Relaxed surfaces of Ac7ThZnGa3N12 (P-1)

Miller indices refer to the conventional cell with roughly a = 5.8 Å, b = 11.2 Å, c = 12.3 Å, alpha = 90.0°, beta = 93.2°, gamma = 90.0°. A slab's termination, or an adsorbate's site, needn't be the most stable one. Unless it was free, the lattice is the bulk crystal's, which may come from another functional.

A (010) slab (14 Ac, 6 Ga, 24 N, 2 Th and 2 Zn atoms), relaxed in r2SCAN+rVV10:
48
Lattice="5.8225 0 0 0.6412 12.2458 0 0 0 27.1321" pbc="T T F"
N 6.239 9.029 8.042
Ga 4.729 8.031 8.223
Ga 1.929 10.02 8.241
N 3.323 9.012 9.022
N 4.845 6.375 9.079
Ac 1.724 6.723 9.139
Ac 4.917 11.386 9.083
N 1.853 11.684 9.082
N 3.977 1.503 10.063
Ac 1.513 1.736 10.189
Ac 4.557 4.133 10.26
N 2.062 4.455 10.26
Ac 4.649 7.938 11.327
Ac 1.971 10.308 11.343
N 5.218 10.592 11.43
N 1.367 7.403 11.552
N 1.567 0.309 12.327
Ac 4.308 0.826 12.425
Th 1.783 5.02 12.456
N 4.249 5.678 12.514
N 5.916 3.153 12.561
Ga 1.644 7.929 13.507
N 3.28 8.917 13.48
Zn 1.367 1.891 13.556
Ga 4.594 4.087 13.625
Zn 4.871 10.125 13.576
N 2.958 3.099 13.652
N 1.988 6.338 14.618
N 6.144 8.863 14.571
Th 4.455 6.996 14.677
Ac 1.929 11.19 14.707
N 4.671 11.707 14.805
N 4.871 4.614 15.58
N 1.02 1.424 15.702
Ac 4.266 1.708 15.789
Ac 1.589 4.079 15.805
N 4.175 7.562 16.872
Ac 1.681 7.883 16.872
Ac 4.724 10.28 16.943
N 2.26 10.513 17.069
Ac 1.321 0.631 18.05
Ac 4.513 5.293 17.993
N 4.385 0.333 18.05
N 2.915 3.004 18.11
N 1.393 5.641 18.053
Ga 4.309 1.997 18.891
Ga 1.509 3.986 18.909
N 5.821 2.987 19.09

A (010) slab (14 Ac, 6 Ga, 24 N, 2 Th and 2 Zn atoms), relaxed in r2SCAN+rVV10:
48
Lattice="5.8225 0 0 0.6412 12.2458 0 0 0 26.9925" pbc="T T F"
N 3.462 8.911 8.038
Ga 1.857 8.085 8.217
Zn 4.905 10.101 8.169
Ac 2.066 11.397 9.027
N 2.216 6.454 9.109
Th 4.585 6.945 9.149
N 6.266 8.953 9.085
N 4.794 11.797 9.076
N 1.091 1.514 9.949
N 5.037 4.759 9.897
Ac 4.461 1.754 10.022
Ac 1.628 4.246 10.072
Ac 4.921 10.37 11.234
Ac 1.744 7.941 11.298
N 4.375 7.614 11.389
N 2.316 10.637 11.459
N 4.522 0.41 12.31
Ac 1.44 0.92 12.328
Ac 4.63 5.099 12.333
N 1.538 5.615 12.369
N 3.039 3.024 12.658
Ga 4.65 8.053 13.445
N 6.233 9.124 13.388
Ga 4.355 1.912 13.532
Ga 1.701 4.078 13.547
Ga 1.996 10.219 13.46
N 5.94 3.007 13.605
N 3.312 9.107 14.334
N 4.812 6.516 14.624
Ac 1.721 7.032 14.659
Ac 4.91 11.211 14.664
N 1.828 11.721 14.682
N 4.034 1.494 15.533
N 1.976 4.517 15.603
Ac 4.607 4.19 15.694
Ac 1.43 1.761 15.759
Ac 4.723 7.885 16.92
Ac 1.889 10.377 16.97
N 5.26 10.617 17.043
N 1.313 7.372 17.096
Th 1.766 5.186 17.843
N 1.557 0.334 17.917
N 5.907 3.178 17.908
N 4.135 5.676 17.884
Ac 4.285 0.734 17.965
Zn 1.446 2.03 18.824
Ga 4.494 4.046 18.776
N 2.889 3.22 18.955

A (01-1) slab (28 Ac, 12 Ga, 48 N, 4 Th and 4 Zn atoms), relaxed in r2SCAN+rVV10:
96
Lattice="5.8225 0 0 0.7541 16.6639 0 0 0 31.7535" pbc="T T F"
Ac 2.276 15.142 7.78
N 4.67 15.211 8.098
Ac 4.779 5.312 8.261
N 2.394 5.71 8.519
N 5.102 7.708 8.865
Ac 5.018 12.975 8.872
Ac 1.886 8.021 9.043
N 2.378 13.092 9.111
Zn 1.359 1.646 9.19
N 0.205 3.171 9.207
Ga 4.867 9.52 9.233
N 6.234 10.644 9.691
N 1.931 16.426 9.797
Ac 5.032 16.585 10.046
N 3.005 2.309 10.102
Ga 2.091 11.42 10.168
N 3.357 9.897 10.291
Th 1.919 4.54 10.364
Ga 4.708 3.045 10.587
N 4.465 4.99 10.877
N 5.207 13.973 11.109
N 1.516 6.95 11.367
Ac 4.77 7.388 11.498
Ac 2.096 14.376 11.45
Ac 4.968 11.421 12.011
N 1.987 11.832 12.158
Ac 1.73 1.562 12.277
N 5.071 2.247 12.348
N 2.188 4.048 12.86
Ac 2.046 9.294 12.856
Ga 5.032 14.415 13.029
N 3.72 15.845 13.048
Ga 1.783 5.99 13.122
Th 4.557 4.424 13.342
N 5.36 9.258 13.309
N 3.42 6.654 13.846
N 0.841 15.122 13.807
N 4.707 12.788 14.215
Ac 4.635 0.832 14.38
N 0.445 5.913 14.549
Zn 5.039 7.59 14.576
Ga 2.456 15.888 14.553
Ac 2.158 12.654 14.665
N 1.57 1.177 14.848
N 2.301 10.118 15.204
N 4.364 3.329 15.488
Ac 1.727 3.708 15.498
Ac 4.998 10.511 15.654
Ac 2.107 7.656 16.1
Ac 5.378 14.459 16.255
N 2.74 14.837 16.265
N 4.804 8.049 16.549
N 4.781 0.326 16.906
Ac 4.946 5.513 17.089
Ga 4.649 2.278 17.2
Zn 2.066 10.577 17.178
N 0.837 12.254 17.205
Ac 1.716 0.67 17.374
N 2.398 5.379 17.539
N 0.441 3.044 17.947
N 3.685 11.513 17.907
N 1.745 8.909 18.445
Th 2.548 13.743 18.412
Ga 5.322 12.176 18.631
N 3.385 2.322 18.706
Ga 2.073 3.752 18.725
Ac 5.059 8.873 18.898
N 4.917 14.118 18.894
N 2.034 15.92 19.405
Ac 5.375 16.605 19.476
N 5.117 6.334 19.596
Ac 2.137 6.745 19.742
Ac 5.009 3.79 20.303
Ac 2.335 10.778 20.256
N 5.589 11.217 20.387
N 1.898 4.193 20.644
N 2.639 13.177 20.876
Ga 2.397 15.122 21.166
Th 5.186 13.627 21.39
N 3.748 8.27 21.463
Ga 5.014 6.747 21.586
Ac 2.073 1.581 21.707
N 4.1 15.858 21.651
N 5.174 1.741 21.956
N 0.871 7.523 22.062
Ga 2.238 8.647 22.521
N 1.078 14.995 22.547
N 4.727 5.075 22.642
Zn 5.746 16.521 22.564
Ac 5.219 10.145 22.711
Ac 2.087 5.192 22.881
N 2.003 10.459 22.889
N 4.711 12.457 23.235
Ac 2.326 12.855 23.492
N 2.435 2.955 23.656
Ac 4.829 3.024 23.974

A (10-1) slab (28 Ac, 12 Ga, 48 N, 4 Th and 4 Zn atoms), relaxed in r2SCAN+rVV10 with the first 48 atoms held:
96
Lattice="11.1772 0 0 0.0734 13.2966 0 0 0 25.4173" pbc="T T F"
Ac 8.809 4.522 10.615
Ga 5.507 4.683 10.56
Ac 7.884 11.209 10.677
Ga 11.166 11.295 10.662
N 10.129 9.602 10.935
N 6.648 3.143 11.013
Ac 1.071 3.655 11.015
N 3.58 4.466 11.018
Ac 4.392 10.342 11.033
N 1.875 10.936 11.143
N 6.524 6.175 11.341
N 0.037 6.3 11.297
N 5.648 12.802 11.397
N 10.023 12.628 11.515
Th 1.1 8.55 11.59
N 1.927 1.209 11.689
Ac 4.372 1.995 11.732
N 9.943 2.6 11.693
N 3.47 7.919 11.676
N 6.62 9.177 11.695
Ac 7.865 1.135 12.137
Ga 5.474 7.631 12.128
Ac 8.82 7.731 12.135
Zn 11.091 0.963 12.156
Ac 3.136 5.672 13.28
Zn 11.087 5.845 13.262
Ac 2.254 12.373 13.282
Ga 5.6 12.473 13.289
N 1.058 4.208 13.725
Ac 6.629 4.813 13.685
N 9.074 5.599 13.728
N 4.455 10.927 13.722
N 7.605 12.185 13.741
Th 9.974 11.554 13.828
N 1.051 7.476 13.902
N 5.426 7.302 14.02
N 10.964 0.507 14.12
N 4.477 0.633 14.076
N 9.199 9.168 14.274
N 7.42 2.342 14.399
Ac 9.93 3.152 14.403
N 4.352 3.664 14.405
Ac 6.682 9.763 14.384
N 0.945 10.502 14.482
Ac 3.19 8.895 14.74
Ac 2.191 2.286 14.803
Ga 11.086 8.809 14.755
Ga 5.494 2.124 14.857
Ac 3.125 3.446 8.106
Zn 11.012 3.626 8.196
Ac 2.339 10.164 8.18
Ga 5.768 10.156 8.22
Ac 6.733 2.628 8.399
N 9.156 3.155 8.546
N 4.538 8.699 8.54
N 7.622 9.767 8.483
N 1.104 2.049 8.629
N 5.356 4.968 8.611
N 1.122 5.106 8.614
Th 9.958 9.259 8.61
N 0.103 11.384 8.686
N 4.68 11.64 8.704
Ac 6.784 7.227 8.883
Ac 9.901 0.779 9.054
N 4.38 1.52 9.101
N 9.316 7.094 9.085
N 1.077 8.301 9.133
N 7.466 0.311 9.244
Ga 11.179 6.522 9.345
Ac 3.241 6.668 9.404
Ga 5.634 13.208 9.434
Ac 2.27 0.133 9.473
Ac 8.731 6.674 15.945
Ac 7.76 0.14 16.013
Ga 5.44 6.896 15.983
Ga 10.999 0.286 16.072
N 3.535 6.497 16.173
N 6.621 5.288 16.316
N 9.997 11.803 16.285
N 1.758 13.01 16.332
Ac 1.1 6.028 16.363
Ac 4.29 12.877 16.534
N 6.394 8.464 16.713
N 10.971 8.721 16.731
N 9.879 1.701 16.803
N 5.645 1.839 16.806
N 9.896 4.759 16.788
Th 1.116 10.845 16.807
N 1.844 3.652 16.871
N 3.452 10.337 16.934
N 6.537 11.405 16.877
Ac 4.267 4.18 17.018
Zn 11.166 3.182 17.222
Ga 5.306 9.948 17.197
Ac 8.735 9.941 17.238
Ac 7.876 3.362 17.312

A (100) slab (28 Ac, 12 Ga, 48 N, 4 Th and 4 Zn atoms), relaxed in r2SCAN+rVV10 with the first 44 atoms held:
96
Lattice="11.1772 0 0 0.1323 12.2618 0 0 0 27.5344" pbc="T T F"
N 3.528 4.36 11.906
N 7.611 10.416 11.916
N 10.188 6.198 11.976
N 1.117 0.127 12.125
Th 1.159 4.966 12.104
Ga 5.533 3.903 12.187
Ac 8.879 3.991 12.237
Ga 5.685 10.02 12.233
Ac 2.383 10.189 12.254
Ac 10.121 11.143 12.274
Ac 6.688 0.688 12.354
Ac 3.195 1.638 12.366
Zn 11.146 1.801 12.425
Ac 4.451 6.82 12.387
Ac 7.943 7.756 12.446
N 6.678 5.484 12.473
Ga 11.225 7.839 12.47
N 4.544 11.603 12.499
N 9.132 1.376 12.737
N 1.934 7.307 12.746
N 5.485 2.78 13.744
N 1.11 2.988 13.714
N 10.082 8.666 13.82
N 5.707 8.874 13.79
N 9.258 4.347 14.789
N 2.059 10.278 14.797
N 6.648 0.052 15.035
Ga 11.144 3.815 15.064
Ac 3.249 3.898 15.088
Ac 6.74 4.834 15.148
N 4.513 6.17 15.061
Zn 11.223 9.853 15.11
Ac 7.997 10.016 15.168
Ac 4.504 10.966 15.18
Ac 1.071 0.511 15.261
Ac 8.809 1.465 15.28
Ga 5.507 1.634 15.302
Ac 2.313 7.663 15.298
Ga 5.659 7.751 15.348
Th 10.033 6.688 15.43
N 10.075 11.527 15.409
N 3.58 1.239 15.618
N 1.004 5.457 15.559
N 7.663 7.294 15.628
N 1.24 3.047 8.244
N 6.009 9.588 8.331
Ac 3.176 4.165 9.119
Ga 11.196 4.049 9.234
N 9.313 4.676 9.214
N 2.151 10.485 9.245
N 4.641 6.495 9.296
Ac 8.085 10.227 9.317
Ac 4.535 11.173 9.268
Ac 1.21 0.884 9.382
Ac 6.859 5.274 9.375
Ga 5.718 8.13 9.449
N 6.782 0.342 9.524
Ac 2.544 7.957 9.475
Ac 8.897 1.736 9.556
Zn 0.271 10.337 9.557
N 10.198 11.895 9.631
Ga 5.601 1.787 9.695
Th 10.119 6.817 9.72
N 3.75 1.671 9.782
N 1.108 5.761 9.809
N 7.781 7.503 9.919
N 6.587 3.049 10.734
N 10.973 8.841 10.763
N 4.557 9.007 10.926
N 11.147 3.129 10.965
N 6.634 2.647 16.608
N 11.222 8.525 16.569
N 0.219 2.813 16.772
N 4.605 8.605 16.801
N 3.411 4.151 17.616
N 10.084 5.893 17.725
Th 1.073 4.838 17.814
Ga 5.591 9.867 17.839
N 7.442 9.983 17.752
N 1.126 12.021 17.903
Zn 10.921 1.317 17.977
Ac 2.295 9.918 17.979
N 4.41 11.312 18.01
Ga 5.473 3.525 18.085
Ac 8.648 3.697 18.059
Ac 3.107 1.427 18.218
N 6.551 5.159 18.238
Ac 4.333 6.38 18.159
Ac 9.982 10.77 18.152
Ac 6.656 0.481 18.266
N 9.04 1.17 18.29
N 1.879 6.978 18.321
Ga 11.173 7.605 18.301
Ac 8.016 7.489 18.415
N 5.182 2.066 19.204
N 9.952 8.607 19.29

A (10-1) slab (28 Ac, 12 Ga, 48 N, 4 Th and 4 Zn atoms), relaxed in r2SCAN+rVV10 with the first 48 atoms held:
96
Lattice="11.1772 0 0 0.0734 13.2966 0 0 0 25.4587" pbc="T T F"
Ac 3.195 3.403 10.62
Zn 11.146 3.575 10.602
Ac 2.313 10.104 10.622
Ga 5.659 10.204 10.629
Ac 6.688 2.544 11.025
N 1.117 1.938 11.065
N 9.132 3.33 11.068
N 4.513 8.657 11.062
N 7.663 9.916 11.081
N 1.11 5.206 11.242
Th 10.033 9.285 11.167
N 5.485 5.033 11.36
N 4.609 11.66 11.416
N 11.096 11.534 11.46
N 9.258 6.899 11.614
N 7.479 0.073 11.739
Ac 9.988 0.883 11.743
N 4.411 1.395 11.745
Ac 6.74 7.493 11.724
N 1.004 8.233 11.822
Ac 2.25 0.017 12.142
Ga 11.144 6.54 12.095
Ac 3.249 6.626 12.08
Ga 5.626 13.152 12.197
Ac 8.809 4.522 13.316
Ga 5.507 4.683 13.262
Ac 7.884 11.209 13.379
Ga 11.166 11.295 13.364
N 10.129 9.602 13.637
N 6.648 3.143 13.714
Ac 1.071 3.655 13.716
N 3.58 4.466 13.719
Ac 4.392 10.342 13.735
N 1.875 10.936 13.844
N 6.524 6.175 14.043
N 0.037 6.3 13.999
N 5.648 12.802 14.099
N 10.023 12.628 14.216
Th 1.1 8.55 14.291
N 1.927 1.209 14.391
Ac 4.372 1.995 14.434
N 9.943 2.6 14.394
N 3.47 7.919 14.378
N 6.62 9.177 14.397
Ac 7.865 1.135 14.839
Ga 5.474 7.631 14.83
Ac 8.82 7.731 14.837
Zn 11.091 0.963 14.857
Ga 5.483 2.405 8.18
Ac 8.85 2.38 8.19
Ga 0.103 8.916 8.314
Ac 7.93 8.962 8.252
Ac 4.365 8.139 8.444
Ac 1.192 1.409 8.507
N 3.683 2.011 8.502
N 6.719 0.961 8.562
N 11.102 4.034 8.592
N 10.221 7.366 8.583
N 1.905 8.501 8.595
N 6.542 3.908 8.672
N 5.858 10.419 8.681
N 10.149 10.348 8.842
Th 1.197 6.033 8.94
Ac 4.458 12.814 9.002
N 9.966 0.495 9.125
N 6.669 7.05 9.094
N 3.556 5.816 9.163
N 2.042 12.464 9.312
Ga 5.517 5.406 9.41
Zn 11.225 12.024 9.443
Ac 8.842 5.55 9.481
Ac 8.019 12.27 9.482
Ac 3.114 5.565 15.977
Zn 11.085 5.811 16.016
Ac 2.291 12.285 15.978
Ga 5.616 12.429 16.049
N 9.091 5.371 16.147
N 1.093 4.043 16.334
N 7.577 12.019 16.295
N 4.463 10.785 16.365
Ac 6.675 5.021 16.456
Th 9.936 11.802 16.519
N 0.984 7.487 16.617
N 4.518 0.63 16.787
N 5.275 7.416 16.777
N 11.135 0.504 16.867
N 4.34 3.578 16.897
N 9.228 9.334 16.864
N 0.911 10.469 16.876
N 7.376 2.527 16.957
Ac 9.867 3.129 16.952
Ac 6.768 9.696 17.015
Ga 11.03 8.918 17.145
Ac 3.203 8.872 17.207
Ga 5.577 2.133 17.278
Ac 2.209 2.159 17.269

A (001) slab (14 Ac, 6 Ga, 24 N, 2 Th and 2 Zn atoms), relaxed in r2SCAN+rVV10:
48
Lattice="5.8225 0 0 -0.1129 11.1766 0 0 0 27.3566" pbc="T T F"
N 3.821 1.339 8.123
N 0.941 6.905 8.156
Ac 1.509 1.348 8.524
Ac 4.351 6.877 8.455
N 1.732 3.61 9.34
N 4.651 9.101 9.318
Ga 1.337 5.549 9.449
Zn 4.177 11.088 9.383
Ac 1.326 8.83 9.485
Ac 4.329 3.141 9.562
N 5.509 5.622 10.547
N 2.638 6.619 10.594
N 2.674 0.237 10.723
N 5.542 1.188 10.884
Ga 3.942 5.591 11.639
Ga 1.051 0.039 11.725
Ac 3.983 8.919 11.777
Ac 1.078 3.337 11.858
N 3.681 3.562 12.135
N 0.724 9.288 12.183
Th 3.863 1.187 12.72
Ac 1.033 6.793 12.744
N 4.158 6.71 13.247
N 1.451 1.047 13.416
N 3.617 10.255 13.94
N 0.911 4.592 14.109
Ac 4.035 4.509 14.613
Th 1.206 10.116 14.636
N 4.344 2.015 15.174
N 1.387 7.74 15.222
Ac 3.991 7.966 15.499
Ga 4.13 0.087 15.631
Ac 1.086 2.384 15.58
Ga 1.126 5.711 15.718
N 5.349 10.115 16.473
N 2.394 11.065 16.634
N 2.43 4.684 16.763
N 5.382 5.68 16.81
Ac 0.74 8.161 17.795
Ac 3.742 2.472 17.872
Ga 3.732 5.753 17.907
Zn 0.892 0.215 17.973
N 0.418 2.201 18.039
N 3.337 7.692 18.017
Ac 3.559 9.955 18.832
Ac 0.718 4.426 18.902
N 4.128 4.397 19.201
N 1.247 9.963 19.234

A (010) slab (28 Ac, 12 Ga, 48 N, 4 Th and 4 Zn atoms), relaxed in r2SCAN+rVV10 with the first 54 atoms held:
96
Lattice="5.8225 0 0 0.6412 12.2458 0 0 0 38.3081" pbc="T T F"
N 2.97 3.104 13.476
Zn 1.338 1.917 13.574
Ga 4.629 4.066 13.572
Ga 1.608 7.95 13.56
Zn 4.9 10.099 13.558
N 3.267 8.912 13.656
N 2.006 6.274 14.584
Th 4.403 6.943 14.711
N 6.114 8.835 14.699
Ac 1.966 11.228 14.701
N 4.677 11.775 14.721
N 4.913 4.564 15.467
N 0.983 1.489 15.58
Ac 4.268 1.707 15.88
Ac 1.617 4.071 15.866
Ac 1.595 7.832 16.841
Ac 4.817 10.232 16.785
N 4.213 7.534 17.085
N 2.259 10.457 17.206
N 4.417 0.261 18.027
Ac 1.305 0.757 18.021
Ac 4.555 5.043 17.986
N 1.436 5.551 18.08
N 2.931 2.923 18.164
Ga 4.496 7.955 19.097
N 6.111 8.996 19.076
Ga 1.903 10.058 19.125
Ga 4.222 1.843 19.183
N 5.837 2.906 19.232
Ga 1.629 3.947 19.211
N 3.194 8.979 20.144
N 4.689 6.35 20.228
Ac 1.57 6.858 20.322
Ac 4.82 11.145 20.287
N 1.708 11.641 20.281
N 3.866 1.445 21.102
N 1.912 4.367 21.223
Ac 1.308 1.67 21.523
Ac 4.53 4.07 21.467
Ac 4.508 7.831 22.442
Ac 1.857 10.194 22.429
N 5.141 10.413 22.728
N 1.211 7.337 22.841
N 1.448 0.127 23.587
Ac 4.159 0.674 23.607
N 5.833 3.067 23.61
Th 1.722 4.958 23.597
N 4.119 5.627 23.724
N 2.858 2.989 24.652
Ga 4.517 3.951 24.748
Ga 1.495 7.835 24.736
Zn 4.787 9.984 24.734
Zn 1.225 1.803 24.75
N 3.154 8.797 24.832
N 6.221 9.057 8.006
Ga 4.718 8.061 8.223
Ga 1.904 10.046 8.237
N 3.302 9.035 9.008
N 4.857 6.416 9.102
Ac 1.708 6.754 9.145
Ac 4.899 11.402 9.1
N 1.806 11.689 9.122
N 3.947 1.505 10.046
Ac 1.494 1.757 10.247
Ac 4.538 4.126 10.238
N 2.068 4.501 10.234
Ac 4.631 7.923 11.327
Ac 1.955 10.299 11.332
N 5.203 10.545 11.46
N 1.367 7.477 11.588
N 1.51 0.267 12.382
Ac 4.319 0.853 12.44
N 5.922 3.155 12.433
Th 1.769 5.013 12.452
N 4.302 5.739 12.554
N 1.823 6.162 25.755
Th 4.356 6.889 25.856
N 6.025 8.746 25.875
Ac 1.806 11.048 25.868
N 4.615 11.635 25.926
N 4.758 4.425 26.72
N 0.922 1.356 26.848
Ac 4.17 1.602 26.976
Ac 1.494 3.979 26.981
N 4.057 7.4 28.074
Ac 1.587 7.775 28.07
Ac 4.631 10.145 28.061
N 2.177 10.396 28.262
N 4.319 0.212 29.186
Ac 1.226 0.5 29.208
Ac 4.417 5.147 29.163
N 1.268 5.486 29.206
N 2.823 2.866 29.3
Ga 4.221 1.855 30.071
Ga 1.407 3.841 30.085
N 5.726 2.844 30.302
